Relaxed structures from a DFT study of the (212) twin boundary in rutile SnO2

They can include metastable forms and reference structures, such as a clean host or a free molecule. Learned potentials proposed many of the starting structures, and made any amorphous part.

One form of the boundary (96 O and 48 Sn atoms), relaxed in r2SCAN:
144
Lattice="5.7357 0 0 1.7861 9.8828 0 1.6194 -0.796 30.7477" pbc="T T T"
Sn 0.893 4.941 0
O 2.112 3.33 0.385
O 4.966 3.855 0.554
Sn 3.733 7.216 0.624
O 0.773 0.752 0.748
O 3.659 1.287 0.908
Sn 6.626 9.518 1.268
O 2.098 7.898 1.681
O 4.939 8.43 1.754
Sn 1.992 1.961 1.91
O 6.536 5.31 2.043
O 3.644 5.855 2.184
Sn 4.847 4.243 2.599
O 6.044 2.603 2.912
O 3.179 3.12 3.149
Sn 1.997 6.521 3.238
O 4.672 0 3.293
O 1.849 0.548 3.405
Sn 4.762 8.755 3.768
O 5.968 7.134 4.104
Sn 5.915 1.178 4.385
O 3.156 7.703 4.443
O 4.698 4.637 4.633
O 1.861 5.15 4.809
Sn 3.013 3.504 5.194
O 4.445 2.013 5.53
O 1.329 2.448 5.655
Sn 5.894 5.89 5.735
O 4.726 9.234 5.768
O 5.934 -0.061 5.991
Sn 3.126 8.19 6.634
O 6.956 7.334 6.673
O 4.165 6.457 6.857
Sn 5.602 2.687 7.121
O 3.563 3.647 7.237
Sn 6.149 9.211 7.157
O 5.988 4.641 7.337
O 4.402 1.276 8.31
O 4.622 8.728 8.301
O 7.74 8.929 8.373
O 1.222 1.833 8.454
Sn 4.354 5.418 8.606
Sn 2.942 2.69 8.996
O 2.336 4.558 9.294
O 4.811 3.679 9.544
Sn 5.895 0.502 9.704
O 3.281 6.822 9.712
O 5.873 6.438 9.758
Sn 4.744 8.115 10.241
O 1.775 -0.181 10.727
Sn 1.812 5.785 10.778
O 6.379 9.254 10.807
O 3.14 2.257 10.989
O 5.991 1.86 11.217
Sn 4.736 3.46 11.583
O 3.508 5.056 11.928
O 6.417 4.581 12.028
Sn 1.91 1.178 12.246
O 2.008 7.164 12.332
O 4.887 7.673 12.269
Sn 6.537 8.767 12.816
O 3.562 0.507 13.265
O 6.406 0.004 13.37
Sn 3.656 6.47 13.4
O 4.917 3.069 13.589
O 2.063 2.598 13.711
Sn 6.567 4.209 14.076
O 5.326 5.802 14.449
O 2.462 5.318 14.636
Sn 3.702 1.904 14.779
O 6.686 8.352 14.828
O 3.796 7.867 14.937
Sn 0.81 -0.398 15.374
O 5.345 1.22 15.81
O 2.456 0.735 15.92
Sn 5.439 7.183 15.969
O 6.679 3.769 16.112
O 3.815 3.285 16.298
Sn 2.574 4.878 16.672
O 7.079 6.489 17.036
O 4.224 6.018 17.158
Sn 5.485 2.617 17.347
O 2.736 9.083 17.378
O 5.58 8.579 17.482
Sn 2.604 0.32 17.932
O 7.133 1.922 18.415
O 4.254 1.414 18.479
Sn 7.231 7.908 18.502
O 2.724 4.506 18.72
O 5.633 4.031 18.82
Sn 4.405 5.627 19.165
O 3.15 7.227 19.531
O 6.001 6.83 19.759
O 2.762 -0.167 19.94
Sn 7.329 3.301 19.97
O 7.366 9.268 20.021
Sn 4.398 0.972 20.507
O 5.861 2.265 21.036
O 3.268 2.649 20.99
Sn 3.246 8.585 21.044
O 4.33 5.407 21.203
O 6.805 4.529 21.453
Sn 6.199 6.397 21.751
Sn 4.787 3.669 22.142
O 7.919 7.254 22.294
O 1.401 0.158 22.375
O 4.519 0.359 22.446
O 4.739 7.811 22.438
O 3.153 4.446 23.411
O 5.578 5.439 23.511
Sn 2.992 -0.124 23.591
Sn 3.54 6.399 23.627
O 4.976 2.63 23.891
Sn 6.015 0.897 24.114
O 2.185 1.753 24.075
O 3.207 9.147 24.756
O 4.415 -0.147 24.979
Sn 3.247 3.197 25.013
O 7.812 6.639 25.093
O 4.696 7.074 25.217
Sn 6.128 5.583 25.554
O 7.281 3.936 25.939
O 4.443 4.45 26.114
O 5.985 1.384 26.305
Sn 3.226 7.909 26.363
O 3.173 1.953 26.644
Sn 4.379 0.332 26.98
O 7.292 8.539 27.343
Sn 7.145 2.566 27.51
O 4.469 9.087 27.455
O 5.962 5.967 27.598
O 3.097 6.484 27.835
Sn 4.294 4.844 28.149
O 5.497 3.232 28.564
O 2.605 3.777 28.704
Sn 7.149 7.126 28.838
O 4.202 0.657 28.994
O 7.043 1.189 29.066
Sn 2.516 -0.431 29.48
O 5.482 7.8 29.84
O 8.369 8.334 30
Sn 5.408 1.871 30.124
O 4.175 5.232 30.194
O 7.029 5.756 30.362

One form of the boundary (96 O and 48 Sn atoms), relaxed in r2SCAN:
144
Lattice="5.7357 0 0 1.7861 9.8828 0 1.5571 -0.8453 30.8013" pbc="T T T"
Sn 0.893 4.941 0
O 2.109 3.329 0.391
O 4.965 3.85 0.551
Sn 3.741 7.221 0.62
O 0.774 0.751 0.748
O 3.656 1.287 0.915
Sn 6.626 9.521 1.27
O 2.102 7.902 1.674
O 4.939 8.436 1.756
Sn 1.987 1.96 1.919
O 6.533 5.305 2.041
O 3.648 5.853 2.173
Sn 4.838 4.23 2.592
O 6.034 2.593 2.916
O 3.171 3.114 3.161
Sn 2.006 6.522 3.22
O 4.668 0.002 3.299
O 1.841 0.544 3.412
Sn 4.759 8.76 3.773
O 5.978 7.144 4.08
Sn 5.91 1.173 4.398
O 3.158 7.697 4.443
O 4.693 4.632 4.621
O 1.868 5.15 4.788
Sn 3.009 3.508 5.218
O 4.432 2.014 5.544
O 1.319 2.443 5.656
Sn 5.902 5.886 5.682
O 4.72 9.225 5.783
O 5.919 -0.068 6.012
Sn 3.12 8.173 6.646
O 6.957 7.312 6.671
O 4.219 6.456 6.831
Sn 5.588 2.64 7.138
Sn 6.134 9.19 7.181
O 3.544 3.686 7.275
O 6.034 4.603 7.278
O 4.367 1.277 8.329
O 4.596 8.681 8.315
O 1.21 1.757 8.428
O 7.714 8.894 8.401
Sn 4.63 5.468 8.572
Sn 2.877 2.732 9.026
O 1.866 4.326 9.467
O 4.675 3.746 9.584
Sn 5.851 0.489 9.719
O 3.337 6.64 9.683
O 5.957 6.514 9.761
Sn 4.696 8.087 10.269
O 1.709 -0.24 10.757
Sn 1.829 5.71 10.824
O 6.323 9.258 10.828
O 3.171 2.178 11.003
O 6.003 1.869 11.204
Sn 4.718 3.429 11.619
O 3.468 5.001 11.994
O 6.342 4.606 12.103
Sn 1.898 1.152 12.256
O 2.022 7.157 12.316
O 4.877 7.622 12.281
Sn 6.522 8.74 12.825
O 3.52 0.456 13.305
O 6.372 -0.003 13.391
Sn 3.633 6.445 13.436
O 4.898 3.009 13.618
O 2.041 2.577 13.722
Sn 6.528 4.177 14.114
O 5.28 5.767 14.503
O 2.415 5.313 14.665
Sn 3.664 1.868 14.804
O 6.673 8.309 14.837
O 3.78 7.86 14.951
Sn 0.779 -0.423 15.401
O 5.299 1.177 15.85
O 2.406 0.729 15.965
Sn 5.414 7.169 15.997
O 6.664 3.725 16.137
O 3.799 3.271 16.298
Sn 2.55 4.861 16.687
O 7.037 6.461 17.08
O 4.18 6.028 17.183
Sn 5.446 2.593 17.365
O 2.707 9.041 17.411
O 5.558 8.582 17.496
Sn 2.556 0.297 17.977
O 4.202 1.415 18.52
O 7.057 1.88 18.485
Sn 7.181 7.885 18.545
O 2.737 4.431 18.698
O 5.611 4.037 18.807
Sn 4.36 5.608 19.182
O 3.076 7.168 19.597
O 5.908 6.859 19.798
O 2.755 -0.221 19.974
Sn 7.25 3.327 19.977
O 7.37 9.277 20.044
Sn 4.383 0.951 20.532
O 3.122 2.524 21.04
O 5.742 2.398 21.118
Sn 3.228 8.549 21.083
O 4.403 5.292 21.217
O 7.213 4.712 21.334
Sn 6.202 6.305 21.775
Sn 4.449 3.569 22.23
O 1.365 0.144 22.4
O 7.869 7.28 22.373
O 4.483 0.357 22.486
O 4.712 7.76 22.472
O 3.045 4.434 23.523
O 5.534 5.351 23.527
Sn 2.945 -0.153 23.62
Sn 3.491 6.397 23.664
O 4.86 2.581 23.97
O 2.122 1.725 24.13
Sn 5.958 0.865 24.155
O 3.16 9.106 24.789
O 4.359 -0.187 25.019
Sn 3.177 3.151 25.12
O 7.76 6.594 25.145
O 4.647 7.024 25.257
Sn 6.07 5.53 25.583
O 7.211 3.888 26.013
O 4.386 4.405 26.18
O 5.921 1.34 26.359
Sn 3.169 7.864 26.404
O 3.101 1.894 26.721
Sn 4.32 0.278 27.028
O 7.238 8.494 27.39
O 4.41 9.035 27.502
Sn 7.073 2.516 27.581
O 5.907 5.923 27.64
O 3.045 6.444 27.885
Sn 4.241 4.808 28.209
O 5.431 3.185 28.629
O 2.546 3.732 28.76
Sn 7.091 7.077 28.883
O 4.14 0.602 29.046
O 6.977 1.136 29.127
Sn 2.453 -0.483 29.532
O 5.423 7.751 29.886
O 8.305 8.287 30.053
Sn 5.338 1.817 30.182
O 4.114 5.187 30.25
O 6.97 5.709 30.411

One form of the boundary (96 O and 48 Sn atoms), relaxed in r2SCAN:
144
Lattice="5.7357 0 0 1.7861 9.8828 0 2.0195 2.2927 30.7937" pbc="T T T"
Sn 0.893 4.941 0
O 2.164 3.36 0.394
O 5.02 3.759 0.502
O 0.741 0.796 0.708
Sn 3.745 7.233 0.712
O 3.637 1.239 0.802
Sn 6.641 9.534 1.301
O 2.138 7.952 1.826
O 5.003 8.401 1.846
Sn 2.015 1.933 1.851
O 6.447 5.39 2.011
O 3.579 5.778 2.137
Sn 4.831 4.203 2.498
O 6.125 2.651 2.914
O 3.287 2.953 3.115
O 1.819 0.536 3.349
Sn 1.933 6.49 3.301
O 6.433 10.048 3.296
Sn 4.809 8.868 3.855
Sn 5.971 1.272 4.398
O 6.065 7.292 4.366
O 3.446 7.422 4.441
O 4.791 4.524 4.534
O 1.977 5.101 4.652
Sn 2.995 3.511 5.09
Sn 4.731 6.245 5.552
O 1.33 2.536 5.692
O 2.095 9.678 5.717
O 4.486 2.062 5.791
O 4.709 9.472 5.804
O 3.659 4.477 6.84
O 6.148 5.389 6.84
Sn 6.251 9.977 6.937
Sn 5.708 3.425 6.978
O 4.335 7.245 7.289
O 7.074 8.1 7.449
Sn 3.237 8.961 7.473
O 6.035 0.721 8.106
O 4.837 10.016 8.335
Sn 6.018 6.674 8.436
O 1.438 3.231 8.461
O 4.55 2.805 8.572
Sn 3.126 4.297 8.899
O 1.986 5.939 9.329
O 4.808 5.421 9.499
Sn 6.027 1.963 9.72
O 3.276 8.488 9.674
O 6.097 7.935 10.035
Sn 4.878 9.55 10.343
O 1.957 1.331 10.707
O 6.57 10.679 10.821
Sn 2.125 7.313 10.895
O 3.286 3.897 10.957
O 6.15 3.38 11.204
Sn 4.949 5.014 11.528
O 3.764 6.642 11.945
O 6.648 6.093 12.066
Sn 2.103 2.745 12.203
O 2.221 8.693 12.442
O 5.059 9.224 12.36
Sn 6.744 10.311 12.85
O 3.764 2.068 13.221
O 6.628 1.534 13.373
Sn 3.863 8.013 13.498
O 5.075 4.64 13.567
O 2.225 4.118 13.725
Sn 6.744 5.735 14.098
O 5.536 7.349 14.509
O 2.664 6.835 14.662
Sn 3.886 3.447 14.752
O 6.865 9.921 14.871
O 3.99 9.395 15.029
Sn 1.01 1.146 15.397
O 5.552 2.781 15.765
O 2.676 2.254 15.923
Sn 5.656 8.728 16.041
O 6.877 5.34 16.132
O 4.005 4.827 16.285
Sn 2.798 6.44 16.695
O 7.316 8.058 17.069
O 4.467 7.535 17.227
Sn 5.678 4.162 17.295
O 2.914 10.641 17.421
O 5.777 10.107 17.572
Sn 2.797 1.865 17.944
O 4.482 2.951 18.433
O 7.32 3.483 18.351
Sn 7.439 9.431 18.591
O 2.894 6.083 18.728
O 5.777 5.533 18.848
Sn 4.592 7.161 19.266
O 3.391 8.796 19.59
O 6.255 8.278 19.837
Sn 7.417 4.862 19.899
O 2.972 1.496 19.972
O 7.585 10.845 20.086
Sn 4.663 2.625 20.45
O 3.445 4.241 20.758
O 6.265 3.688 21.119
Sn 3.514 10.212 21.073
O 4.733 6.754 21.295
O 7.555 6.236 21.465
Sn 6.415 7.879 21.895
O 4.991 9.371 22.222
O 8.103 8.945 22.332
Sn 3.523 5.502 22.358
O 4.704 2.16 22.459
O 3.506 11.455 22.688
Sn 6.304 3.214 23.32
O 2.468 4.075 23.345
O 5.206 4.93 23.504
Sn 3.833 8.75 23.815
Sn 3.291 2.199 23.857
O 3.394 6.786 23.953
O 5.882 7.699 23.954
O 4.832 2.704 24.99
O 5.055 10.113 25.002
O 7.446 2.498 25.077
O 8.211 9.639 25.102
Sn 4.81 5.931 25.242
Sn 6.546 8.665 25.704
O 7.564 7.075 26.142
O 4.75 7.652 26.26
O 6.095 4.754 26.353
O 3.476 4.883 26.428
Sn 3.57 10.904 26.396
Sn 4.732 3.307 26.939
O 7.722 11.64 27.445
O 3.108 2.127 27.498
Sn 7.608 5.685 27.493
O 6.255 9.222 27.679
O 3.416 9.525 27.88
Sn 4.71 7.973 28.296
O 5.963 6.398 28.657
O 3.095 6.786 28.783
O 4.538 3.774 28.948
Sn 7.526 10.243 28.942
O 7.403 4.223 28.968
Sn 2.9 2.641 29.493
O 5.904 10.936 29.992
Sn 5.797 4.943 30.081
O 8.8 11.379 30.086
O 4.521 8.416 30.291
O 7.378 8.815 30.4

One form of the boundary (92 O and 46 Sn atoms), relaxed in r2SCAN:
138
Lattice="5.7357 0 0 1.7861 9.8828 0 -0.3506 5.1879 29.5949" pbc="T T T"
Sn 0 0 0
O 4.489 3.423 0.117
O 1.634 3.899 0.229
Sn 2.843 2.28 0.653
O 4.098 0.688 1.061
O 1.189 1.176 1.184
Sn 5.729 4.584 1.284
O 4.55 8.002 1.37
O 1.683 8.481 1.509
Sn 2.902 6.863 1.889
O 4.09 5.254 2.347
O 1.26 5.718 2.457
Sn 5.799 9.168 2.569
O 2.668 2.718 2.663
O 5.55 3.165 2.777
Sn 1.018 1.578 3.221
O 4.113 9.905 3.521
Sn 3.922 3.808 3.854
O 2.733 7.312 3.899
O 6.977 10.275 3.854
O 5.593 7.734 4.03
Sn 1.136 6.159 4.455
O 2.341 4.547 4.981
O 5.203 4.996 4.976
Sn 3.926 8.548 4.979
O 0.841 2.078 5.208
O 3.739 2.418 5.353
Sn 6.783 10.753 5.997
O 2.558 9.343 6.31
O 5.222 9.467 6.346
Sn 2.087 3.056 6.427
O 1.121 6.501 6.47
O 3.9 7.202 6.521
Sn 5.042 5.65 6.86
O 5.298 1.912 7.657
O 3.523 4.514 7.705
O 0.636 4.367 7.812
O 2.422 1.864 7.899
Sn 3.885 8.824 7.895
Sn 1.978 5.91 8.408
O 6.394 7.275 8.881
Sn 4.849 3.236 9.01
O 3.609 7.023 8.96
O 2.469 9.672 9.15
O 5.108 9.61 9.293
Sn 3.761 11.144 9.762
O 0.696 2.724 10.195
O 3.595 2.402 10.311
O 2.22 5.246 10.35
Sn 6.68 8.708 10.25
O 5.054 4.869 10.384
Sn 3.814 6.443 10.953
O 2.527 7.991 11.424
O 5.411 7.617 11.5
Sn 0.901 4.206 11.586
O 3.946 10.633 11.746
O 6.825 10.167 11.752
Sn 5.58 11.754 12.277
O 2.532 3.48 12.658
O 5.404 3.05 12.79
Sn 2.689 9.454 12.867
O 3.971 5.997 12.957
O 1.082 5.606 13.075
Sn 5.569 7.192 13.51
O 4.32 8.769 13.949
Sn 2.71 4.885 14.147
O 1.451 8.336 14.074
O 5.72 11.322 14.269
O 2.835 10.875 14.377
Sn -0.175 2.594 14.797
O 4.336 4.196 15.218
O 1.451 3.748 15.325
Sn 4.461 10.185 15.448
O 5.72 6.735 15.521
O 2.851 6.302 15.646
Sn 1.602 7.878 16.085
O 6.089 9.465 16.52
O 3.2 9.074 16.638
Sn 4.482 5.616 16.728
O 1.767 12.021 16.804
O 4.639 11.59 16.937
Sn 1.591 3.317 17.318
O 3.226 4.438 17.849
O 0.346 4.903 17.843
Sn 6.27 10.864 18.009
O 1.76 7.454 18.095
O 4.644 7.08 18.171
Sn 3.357 8.627 18.642
O 4.951 9.825 19.245
O 2.118 10.202 19.211
Sn 0.492 6.362 19.345
O 3.576 12.668 19.284
O 6.475 12.347 19.4
Sn 3.411 3.927 19.833
O 2.063 5.461 20.302
O 4.702 5.399 20.445
O 3.563 8.047 20.635
Sn 2.322 11.835 20.585
O 0.777 7.796 20.714
Sn 5.193 9.161 21.187
Sn 3.286 6.247 21.7
O 4.749 13.207 21.696
O 6.535 10.704 21.783
O 3.648 10.556 21.89
O 1.873 13.159 21.938
Sn 2.13 9.421 22.735
O 3.271 7.868 23.073
O 6.05 8.569 23.125
O 1.949 5.604 23.249
Sn 5.084 12.015 23.168
O 4.614 5.728 23.285
Sn 0.388 4.317 23.598
O 3.432 12.652 24.242
O 6.33 12.993 24.387
Sn 3.245 6.522 24.616
O 1.968 10.075 24.619
O 4.83 10.524 24.614
Sn 6.036 8.912 25.14
O 1.578 7.336 25.565
O 0.194 4.796 25.741
O 4.438 7.759 25.696
Sn 3.249 11.263 25.741
O 3.058 5.166 26.073
Sn 6.153 13.493 26.374
O 1.621 11.905 26.818
O 4.503 12.353 26.932
Sn 1.373 5.903 27.026
O 5.911 9.353 27.138
O 3.081 9.817 27.247
Sn 4.269 8.208 27.706
O 5.488 6.59 28.086
O 2.621 7.069 28.225
Sn 1.442 10.486 28.311
O 5.982 13.895 28.411
O 3.074 14.383 28.534
Sn 4.328 12.791 28.941
O 5.537 11.172 29.366
O 2.682 11.648 29.478
